Relaxed structures from a DFT study of atomic P adsorbed on Mo(110)

They can include metastable forms and reference structures, such as a clean host or a free molecule. Learned potentials proposed many of the starting structures, and made any amorphous part.

A slab (Mo64P), relaxed in rev-vdW-DF2 with the first 32 atoms held:
65
Lattice="10.9074 0 0 -3.6358 10.2836 0 0 0 22.5" pbc="T T F"
Mo 0 0 6
Mo 2.727 0 6
Mo 5.454 0 6
Mo 8.181 0 6
Mo -0.909 2.571 6
Mo 1.818 2.571 6
Mo 4.545 2.571 6
Mo 7.272 2.571 6
Mo -1.818 5.142 6
Mo 0.909 5.142 6
Mo 3.636 5.142 6
Mo 6.363 5.142 6
Mo -2.727 7.713 6
Mo 0 7.713 6
Mo 2.727 7.713 6
Mo 5.454 7.713 6
Mo 0.909 1.285 8.226
Mo 3.636 1.285 8.226
Mo 6.363 1.285 8.226
Mo 9.089 1.285 8.226
Mo 0 3.856 8.226
Mo 2.727 3.856 8.226
Mo 5.454 3.856 8.226
Mo 8.181 3.856 8.226
Mo -0.909 6.427 8.226
Mo 1.818 6.427 8.226
Mo 4.545 6.427 8.226
Mo 7.272 6.427 8.226
Mo -1.818 8.998 8.226
Mo 0.909 8.998 8.226
Mo 3.636 8.998 8.226
Mo 6.363 8.998 8.226
Mo 5.473 0.028 10.429
Mo 9.07 5.115 10.429
Mo -0.904 2.562 10.465
Mo 1.818 2.571 10.458
Mo 4.539 2.581 10.465
Mo 7.271 2.571 10.464
Mo 0.899 5.145 10.476
Mo 6.351 5.144 10.465
Mo 3.619 5.154 10.47
Mo -2.721 7.705 10.476
Mo 0 7.713 10.46
Mo 2.721 7.721 10.476
Mo 5.454 7.713 10.458
Mo -3.62 10.273 10.47
Mo -0.9 10.281 10.476
Mo 4.555 10.282 10.465
Mo 0.929 1.266 12.603
Mo 3.629 1.314 12.597
Mo 6.367 1.292 12.589
Mo 9.09 1.285 12.599
Mo 0.006 3.829 12.597
Mo 2.706 3.876 12.603
Mo 5.452 3.858 12.599
Mo 8.176 3.851 12.589
Mo -0.971 6.34 12.618
Mo 4.519 6.441 12.603
Mo 7.243 6.424 12.597
Mo 3.664 9.002 12.597
Mo 6.387 8.986 12.603
Mo 0.971 9.086 12.618
Mo 1.796 6.443 12.675
Mo -1.798 8.984 12.675
P -0.003 7.715 14.305
